Relaxed point defects in TiSi8N16Ge3 (Pm)

Each is one defect in a periodic cell, named by the atoms that it adds and removes. Nearby atoms may have rearranged, and its site needn't be the most stable one. Unless it was free, the lattice is the bulk crystal's, which may come from another functional.

Ge in place of one N atom (Ge13N63Si32Ti4, charge -1), loosely relaxed in r2SCAN:
112
Lattice="3.9092 5.9334 -6.6983 3.9092 -5.9334 -6.6983 -11.77 0 -6.7018" pbc="T T T"
Si -3.668 0.007 -17.302
N -3.844 0.025 -15.616
N -1.07 0.006 -15.384
Ti -5.674 -2.945 -14.958
Si 2.328 0.001 -14.954
Ti -5.622 -0.055 -14.79
Ti -5.626 3.017 -14.792
Si 5.327 0.003 -14.649
Si -2.56 -2.963 -14.5
Si -2.555 0.006 -14.496
Si -2.556 2.961 -14.496
Ge -7.357 1.478 -14.168
N -2.563 -1.486 -13.568
N -2.558 1.484 -13.558
N 2.541 0 -13.235
N -5.429 -2.971 -13.041
N -5.263 -0.049 -12.936
N -5.264 3.014 -12.937
Si 2.513 -1.485 -12.317
Si 2.509 1.483 -12.322
Si -5.388 -4.451 -12.142
Si -5.346 -1.524 -12.086
Si -5.317 1.483 -12.105
Si -5.347 4.489 -12.087
Si -2.376 -4.451 -11.853
Ge 5.584 -1.485 -11.859
Ge 5.592 1.484 -11.869
Si -2.364 -1.488 -11.844
Si -2.352 1.484 -11.839
Si -2.363 4.455 -11.844
N -1.55 -2.975 -11.423
N 1.044 -1.49 -11.415
N -1.55 -0.007 -11.415
N 1.044 1.483 -11.411
N -1.549 2.973 -11.415
N 6.508 0.002 -11.315
N -3.959 -4.452 -11.162
N 3.845 -1.495 -11.228
N 3.854 1.483 -11.234
N -6.789 -4.45 -11.118
N -6.776 -1.492 -11.098
N -3.926 -1.536 -11.117
N -6.751 1.483 -11.101
N -3.913 1.484 -11.114
N -6.776 4.46 -11.099
N -3.927 4.5 -11.117
Ge 0.189 -2.97 -10.78
Ge 0.194 -0.005 -10.771
Ge 0.196 2.973 -10.771
Si -7.577 -2.974 -10.603
Si -7.561 -0.003 -10.623
Si -7.561 2.971 -10.624
Si 3.466 1.484 -9.558
Si 3.533 -1.481 -9.532
Ge -4.131 -4.451 -9.324
Ge -4.127 -1.492 -9.293
Ge -4.135 1.482 -9.299
Ge -4.127 4.457 -9.293
N 2.59 -0.045 -9.206
N 2.589 3.012 -9.206
N 2.731 -2.977 -9.072
N -7.755 -2.993 -8.917
N 0 -2.962 -8.936
N -7.77 -0.001 -8.923
N -0.042 0.002 -8.938
N -7.769 2.969 -8.923
N -0.042 2.968 -8.937
N 5.069 -1.481 -8.773
N -2.385 -4.45 -8.683
N -4.981 -2.974 -8.686
N -2.394 -1.485 -8.653
N -4.994 -0.005 -8.7
N -4.993 2.97 -8.7
N -2.394 4.452 -8.653
N -2.411 1.483 -8.644
Si -1.581 -2.967 -8.256
Ti -9.584 -0.024 -8.26
Si -1.605 0.003 -8.244
Si -1.604 2.964 -8.244
Si 1.417 -2.967 -7.951
Si 1.376 -0.014 -7.972
Si 1.376 2.983 -7.972
Si -6.469 -0.003 -7.802
N 1.495 -4.449 -7.023
N 1.495 -1.482 -7.024
N 1.454 1.485 -7.045
N 1.496 4.451 -7.023
N -6.473 -1.48 -6.87
N -6.485 1.484 -6.878
N -1.369 -2.967 -6.537
N -1.372 0.003 -6.53
N -1.373 2.963 -6.53
N -9.339 0.003 -6.343
Si -1.396 -1.482 -5.619
Si -1.386 1.483 -5.611
Ge 1.675 -1.48 -5.161
Ge 1.681 1.485 -5.178
N -2.864 -1.476 -4.716
N -5.458 0.008 -4.724
N -2.838 1.483 -4.681
N 2.599 -2.967 -4.617
N 2.603 0.004 -4.612
N 2.604 2.965 -4.612
N -0.064 -1.472 -4.53
N -0.052 1.483 -4.521
Ge -3.719 0.003 -4.078
Si -0.377 -1.486 -2.834
Si -0.35 1.484 -2.822
N -1.178 0.011 -2.373
N -3.908 -0.002 -2.236
N 1.158 -1.489 -2.074
N 1.2 1.483 -2.079

Ge in place of one N atom (Ge13N63Si32Ti4, charge -3), loosely relaxed in r2SCAN:
112
Lattice="3.9092 5.9334 -6.6983 3.9092 -5.9334 -6.6983 -11.77 0 -6.7018" pbc="T T T"
Si -3.678 0.004 -17.286
N -3.908 -0.007 -15.603
N -3.918 2.968 -15.6
N -1.1 0.005 -15.39
Ti -5.685 -2.876 -15.035
Si 2.33 0.009 -14.968
Ti -5.782 0.15 -14.785
Ti -5.803 2.794 -14.793
Si 5.349 0.003 -14.66
Si -2.54 -2.969 -14.489
Si -2.61 -0.002 -14.508
Si -2.615 2.968 -14.509
N -2.547 -1.489 -13.563
N -2.572 1.484 -13.568
Ge -7.683 1.447 -13.524
N 2.54 0.01 -13.248
N -5.436 -2.967 -13.072
N -5.22 -0.03 -12.941
N -5.234 2.993 -12.95
Si 2.518 -1.48 -12.338
Si 2.536 1.484 -12.305
Si -5.408 -4.451 -12.18
Si -5.345 -1.517 -12.128
Si -5.294 1.483 -12.118
Si -5.348 4.48 -12.134
Si -2.36 1.483 -11.852
Ge 5.602 1.484 -11.875
Si -2.373 -4.45 -11.838
Si -2.362 -1.49 -11.844
Ge 5.579 -1.494 -11.843
Si -2.364 4.456 -11.846
N -1.537 -2.974 -11.411
N 1.047 -1.489 -11.435
N -1.55 -0.003 -11.429
N 6.536 -0.002 -11.38
N 1.041 1.484 -11.438
N -1.55 2.97 -11.43
N -3.967 -4.452 -11.177
N 3.829 -1.471 -11.243
N 3.871 1.484 -11.216
N -6.78 -4.451 -11.095
N -6.756 -1.499 -11.096
N -3.926 -1.542 -11.125
N -6.768 1.481 -11.136
N -3.903 1.485 -11.097
N -6.757 4.464 -11.101
N -3.929 4.505 -11.13
Ge 0.217 -2.979 -10.785
Ge 0.197 -0.005 -10.798
Ge 0.195 2.973 -10.798
Si -7.588 -2.972 -10.585
Si -7.551 -0.027 -10.594
Si -7.55 2.993 -10.597
Si 3.529 -1.458 -9.541
Si 3.66 1.491 -9.465
Ge -4.164 -4.45 -9.34
Ge -4.136 -1.5 -9.304
Ge -4.109 1.483 -9.288
Ge -4.136 4.467 -9.308
N 2.643 0.006 -9.172
N 2.637 2.971 -9.177
N 2.734 -2.974 -9.107
N -0.037 -0.039 -8.977
N -0.039 3.008 -8.977
N 0.008 -2.971 -8.941
N -7.717 0.012 -8.908
N -7.716 2.954 -8.91
N 5.04 -1.402 -8.792
N -2.401 -4.449 -8.7
N -5.014 -2.972 -8.693
N -2.396 -1.494 -8.663
N -4.958 -0.002 -8.673
N -10.571 1.485 -8.732
N -2.377 1.484 -8.661
N -4.957 2.97 -8.674
N -2.396 4.462 -8.666
Si -1.579 -2.974 -8.269
Ti -9.596 -0.089 -8.339
Si -1.589 -0.007 -8.259
Si -1.59 2.975 -8.259
Si 1.439 -2.965 -7.961
Si 1.378 -0.002 -7.996
Si 1.376 2.974 -7.997
Si -6.45 0.003 -7.79
N 1.24 1.487 -7.107
N 1.503 -4.448 -7.038
N 1.489 -1.471 -7.029
N 1.49 4.443 -7.029
N -6.459 -1.478 -6.866
N -6.445 1.484 -6.86
N -1.369 -2.977 -6.549
N -1.371 -0.006 -6.548
N -1.373 2.973 -6.549
N -9.347 -0.001 -6.377
Si -1.39 -1.486 -5.639
Si -1.297 1.484 -5.621
Ge 1.91 1.484 -5.301
Ge 1.671 -1.472 -5.145
N 2.626 -2.964 -4.68
N -2.863 -1.478 -4.738
N -5.447 0.007 -4.714
N -2.794 1.483 -4.702
N 0.05 1.485 -4.564
N -0.079 -1.493 -4.544
N 2.528 -0.039 -4.377
N 2.531 3.007 -4.384
Ge -3.692 0.012 -4.087
Si -0.296 1.486 -2.873
Si -0.38 -1.502 -2.842
N -1.175 0.014 -2.409
N -3.901 0.008 -2.243
N 1.128 -1.567 -2.086

Ge in place of one N atom (Ge13N63Si32Ti4, charge +2, atomic moments summing to 0.9 μB), loosely relaxed in r2SCAN:
112
Lattice="3.9092 5.9334 -6.6983 3.9092 -5.9334 -6.6983 -11.77 0 -6.7018" pbc="T T T"
Si -3.619 0.044 -17.406
N -3.663 0.123 -15.699
N -3.919 -2.782 -15.592
N -0.92 0.052 -15.393
N -6.705 -1.274 -15.312
Ti -5.873 -3.029 -15.053
Si 2.32 0.019 -15.008
Ti -5.667 2.713 -14.952
Ti -4.72 -0.967 -14.63
Si 5.318 -0.019 -14.636
Si -2.375 0.139 -14.551
Si -2.541 -2.916 -14.537
Si -2.535 3.024 -14.529
Ge -7.109 0.402 -14.219
N -2.659 -1.373 -13.626
N -2.505 1.557 -13.583
N 2.485 0.01 -13.274
N -5.437 -2.878 -13.129
N -5.421 2.944 -13.073
N -5.442 -0.003 -12.992
Si 2.561 1.505 -12.448
Si 2.516 -1.463 -12.311
Si -5.368 -4.411 -12.223
Si -5.37 4.46 -12.188
Si -5.418 -1.484 -12.051
Si -5.349 1.507 -12.095
Si -2.356 -4.4 -11.9
Si -2.374 -1.421 -11.864
Si -2.34 1.541 -11.863
Ge 5.602 1.469 -11.865
Si -2.341 4.496 -11.89
Ge 5.589 -1.475 -11.837
N -1.54 -2.903 -11.489
N -1.503 0.055 -11.47
N 1.075 -1.45 -11.369
N -1.503 3.004 -11.439
N 6.538 0.002 -11.335
N 3.838 1.479 -11.288
N -6.777 -4.393 -11.203
N -3.948 -4.398 -11.234
N -3.949 -1.448 -11.16
N 3.851 -1.447 -11.2
N -3.916 1.515 -11.157
N -6.779 4.46 -11.166
N -3.935 4.464 -11.217
N -6.82 -1.473 -11.082
N -6.781 1.519 -11.087
N 1.305 1.507 -11.112
Ge 0.188 -2.937 -10.791
Ge 0.192 -0.003 -10.725
Ge 0.195 3.024 -10.719
Si -7.59 -2.962 -10.609
Si -7.592 0.028 -10.613
Si -7.579 3.01 -10.617
Si 2.82 1.483 -9.946
Si 3.568 -1.459 -9.506
Ge -4.079 -4.382 -9.397
Ge -4.092 4.476 -9.386
Ge -4.116 -1.439 -9.317
Ge -4.12 1.525 -9.318
N 2.655 -0.001 -9.091
N 2.813 -2.977 -9.01
N 2.686 2.929 -9.047
N -7.78 -2.966 -8.91
N 0.035 -2.927 -8.946
N -0.016 0.03 -8.901
N -7.763 0.066 -8.921
N -0.004 2.97 -8.898
N -2.345 -4.405 -8.754
N -4.991 -2.932 -8.768
N -5.007 3.026 -8.758
N -2.372 -1.448 -8.717
N -4.979 0.044 -8.723
N -2.393 1.515 -8.674
N -2.37 4.459 -8.731
Si -1.56 -2.925 -8.306
Ti -9.567 -0.15 -8.293
Si -1.604 0.031 -8.242
Si -1.592 2.992 -8.246
Si 1.439 -2.968 -7.941
Si 1.371 -0.012 -7.88
Si 1.385 2.962 -7.884
Si -6.451 0.05 -7.827
N 1.472 -4.456 -7.016
N 1.501 -1.496 -6.987
N 1.47 1.477 -6.97
N 1.487 4.441 -6.986
N -6.458 -1.435 -6.909
N -6.477 1.546 -6.921
N -1.42 -2.934 -6.574
N -1.389 0.019 -6.529
N -1.384 2.994 -6.528
N -9.345 0.011 -6.391
Si -1.409 -1.459 -5.614
Si -1.41 1.506 -5.617
Ge 1.655 -1.498 -5.122
Ge 1.646 1.472 -5.112
N -5.454 0.052 -4.755
N -2.853 -1.46 -4.68
N -2.845 1.512 -4.67
N 2.566 -0.01 -4.557
N 2.554 -2.989 -4.537
N -0.087 -1.509 -4.508
N -0.095 1.485 -4.517
N 2.539 2.966 -4.496
Ge -3.722 0.032 -4.077
Si -0.347 -1.546 -2.8
Si -0.386 1.419 -2.829
N -1.177 -0.061 -2.345
N -3.903 0.005 -2.238
N 1.195 -1.7 -2.066
N 1.168 1.293 -2.135

Ge in place of one N atom (Ge13N63Si32Ti4, charge +4, atomic moments summing to 0.7 μB), loosely relaxed in r2SCAN:
112
Lattice="3.9092 5.9334 -6.6983 3.9092 -5.9334 -6.6983 -11.77 0 -6.7018" pbc="T T T"
Si -3.626 0.051 -17.442
N -3.652 0.164 -15.692
N -3.949 -2.747 -15.58
N -0.918 0.051 -15.425
N -6.668 -1.296 -15.305
Ti -5.87 -3.094 -15.05
Si 2.322 0.017 -15.003
Ti -5.653 2.738 -15.002
Ti -4.67 -0.894 -14.689
Si 5.317 -0.026 -14.622
Si -2.535 -2.911 -14.537
Si -2.315 0.155 -14.527
Si -2.511 3.037 -14.525
Ge -7.075 0.369 -14.32
N -2.696 -1.355 -13.641
N -2.5 1.568 -13.584
N 2.478 0.008 -13.268
N -5.462 -2.897 -13.152
N -5.438 2.943 -13.115
N -5.464 -0.009 -13.047
Si 2.556 1.502 -12.444
Si 2.505 -1.465 -12.311
Si -5.364 -4.425 -12.221
Si -5.369 4.454 -12.195
Si -5.42 -1.499 -12.068
Si -5.352 1.516 -12.112
Si -2.349 -4.395 -11.905
Si -2.378 -1.418 -11.857
Si -2.337 1.549 -11.856
Ge 5.586 1.466 -11.858
Si -2.333 4.502 -11.892
Ge 5.577 -1.479 -11.83
N -1.535 -2.894 -11.504
N -1.504 0.056 -11.481
N -1.503 3.008 -11.436
N 1.088 -1.45 -11.335
N 6.513 0.001 -11.288
N 3.83 1.469 -11.271
N -6.784 -4.391 -11.21
N -3.947 -4.394 -11.245
N -3.962 -1.445 -11.179
N 3.845 -1.448 -11.196
N -3.926 1.513 -11.175
N -6.787 4.463 -11.169
N -3.937 4.457 -11.231
N -6.831 -1.469 -11.108
N -6.799 1.527 -11.118
N 1.307 1.501 -11.091
Ge 0.188 -2.937 -10.78
Ge 0.185 -0.006 -10.719
Ge 0.192 3.026 -10.705
Si -7.593 -2.956 -10.621
Si -7.596 0.033 -10.62
Si -7.595 3.016 -10.626
Si 2.796 1.481 -9.945
Si 3.56 -1.482 -9.518
Ge -4.063 -4.376 -9.407
Ge -4.078 4.47 -9.399
Ge -4.114 -1.436 -9.324
Ge -4.119 1.527 -9.325
N 2.829 -2.982 -8.984
N 2.712 -0.001 -9.025
N 2.709 2.916 -9.022
N -7.777 -2.948 -8.905
N 0.038 -2.925 -8.934
N -0.01 0.029 -8.893
N -7.764 0.087 -8.924
N 0.004 2.963 -8.883
N -2.341 -4.405 -8.756
N -4.998 -2.932 -8.794
N -10.551 -1.694 -8.784
N -4.991 0.047 -8.753
N -5.026 3.031 -8.785
N -2.373 -1.448 -8.726
N -2.395 1.515 -8.682
N -2.368 4.456 -8.732
Si -1.56 -2.925 -8.299
Ti -9.547 -0.158 -8.294
Si -1.606 0.031 -8.239
Si -1.59 2.989 -8.24
Si 1.436 -2.973 -7.926
Si 1.361 -0.02 -7.861
Si 1.39 2.958 -7.87
Si -6.438 0.059 -7.829
N 1.479 -4.461 -7.003
N 1.522 -1.503 -6.97
N 1.505 1.47 -6.956
N 1.5 4.435 -6.971
N -6.454 -1.426 -6.914
N -6.485 1.556 -6.929
N -1.424 -2.935 -6.566
N -1.389 0.017 -6.525
N -1.388 2.99 -6.521
N -9.352 0.005 -6.402
Si -1.418 -1.461 -5.609
Si -1.421 1.503 -5.612
Ge 1.643 -1.506 -5.107
Ge 1.63 1.47 -5.1
N -5.453 0.058 -4.758
N -2.85 -1.461 -4.66
N 2.571 -0.013 -4.571
N -2.84 1.511 -4.644
N 2.528 -3 -4.48
N -0.093 -1.512 -4.499
N -0.103 1.477 -4.507
N 2.503 2.964 -4.435
Ge -3.724 0.031 -4.066
Si -0.357 -1.553 -2.799
Si -0.409 1.411 -2.83
N -1.162 -0.07 -2.317
N -3.899 0 -2.226
N 1.164 1.3 -2.119

Ge in place of one N atom (Ge13N63Si32Ti4, charge -2, atomic moments summing to 0.6 μB), loosely relaxed in r2SCAN:
112
Lattice="3.9092 5.9334 -6.6983 3.9092 -5.9334 -6.6983 -11.77 0 -6.7018" pbc="T T T"
Si -3.652 0 -17.312
N -3.839 -0.004 -15.626
N -1.064 0.004 -15.401
Ti -5.685 -2.873 -14.997
Si 2.322 0.005 -14.95
Ti -5.686 0.187 -14.923
Ti -5.708 2.754 -14.929
Si 5.329 0.001 -14.633
Si -2.55 -2.966 -14.516
Si -2.558 0 -14.515
Si -2.565 2.966 -14.515
N -2.543 -1.488 -13.58
Ge -7.573 1.449 -13.647
N -2.544 1.483 -13.575
N 2.525 0.004 -13.228
N -5.433 -2.963 -13.069
N -5.271 -0.017 -12.999
N -5.277 2.98 -13.006
Si 2.503 -1.482 -12.313
Si 2.516 1.484 -12.297
Si -5.394 -4.451 -12.182
Si -5.35 4.458 -12.156
Si -5.35 -1.495 -12.15
Si -5.279 1.484 -12.145
Si -2.373 -4.45 -11.862
Si -2.362 -1.488 -11.859
Si -2.343 1.484 -11.858
Ge 5.6 1.482 -11.853
Si -2.362 4.455 -11.86
Ge 5.571 -1.485 -11.838
N -1.549 -2.974 -11.419
N 1.051 -1.487 -11.384
N -1.545 -0.006 -11.425
N 1.043 1.484 -11.399
N -1.544 2.974 -11.426
N 6.529 -0.006 -11.342
N -3.961 -4.452 -11.187
N 3.825 -1.483 -11.223
N -6.754 1.482 -11.15
N 3.862 1.483 -11.219
N -3.933 4.482 -11.153
N -6.78 -4.45 -11.13
N -6.771 -1.483 -11.13
N -3.932 -1.519 -11.15
N -3.896 1.484 -11.123
N -6.769 4.448 -11.134
Ge 0.188 -2.969 -10.765
Ge 0.19 -0.001 -10.769
Ge 0.19 2.969 -10.769
Si -7.565 -2.968 -10.609
Si -7.558 -0.009 -10.621
Si -7.556 2.975 -10.624
Si 3.54 -1.461 -9.515
Si 3.646 1.49 -9.487
Ge -4.136 -4.45 -9.347
Ge -4.126 -1.491 -9.324
Ge -4.116 1.483 -9.309
Ge -4.127 4.457 -9.327
N 2.739 -2.966 -9.05
N 2.669 0.007 -9.104
N 2.663 2.968 -9.108
N 0 -5.93 -8.922
N -7.759 -2.967 -8.923
N 0.001 -2.964 -8.922
N -7.745 0.007 -8.933
N -0.029 -0.012 -8.939
N -7.744 2.959 -8.935
N -0.031 2.983 -8.939
N 5.073 -1.391 -8.806
N -10.552 1.485 -8.76
N -2.389 -4.449 -8.692
N -4.979 -2.97 -8.705
N -2.392 -1.487 -8.666
N -4.974 -0.002 -8.708
N -2.389 1.484 -8.658
N -4.974 2.969 -8.71
N -2.392 4.455 -8.668
Si -1.586 -2.97 -8.251
Ti -9.597 -0.092 -8.302
Si -1.596 -0.002 -8.243
Si -1.597 2.97 -8.244
Si 1.379 0.004 -7.952
Si 1.377 2.969 -7.954
Si 1.42 -2.962 -7.935
Si -6.459 0 -7.816
N 1.491 -4.447 -7.013
N 1.481 -1.473 -7.007
N 1.306 1.487 -7.016
N 1.479 4.444 -7.008
N -6.454 -1.478 -6.882
N -6.461 1.484 -6.886
N -1.383 -2.97 -6.529
N -1.394 -0.001 -6.525
N -1.396 2.969 -6.526
N -9.343 -0.004 -6.374
Si -1.406 -1.483 -5.613
Si -1.381 1.484 -5.602
Ge 1.69 1.482 -5.17
Ge 1.661 -1.483 -5.138
N -2.859 -1.479 -4.687
N -5.458 0.007 -4.721
N -2.841 1.484 -4.672
N 2.617 -2.963 -4.639
N -0.084 -1.482 -4.522
N 2.561 -0.007 -4.523
N -0.055 1.484 -4.506
N 2.567 2.972 -4.537
Ge -3.721 0.004 -4.066
Si -0.369 -1.501 -2.815
Si -0.328 1.485 -2.8
N -1.17 0.004 -2.351
N 1.162 -1.579 -2.1
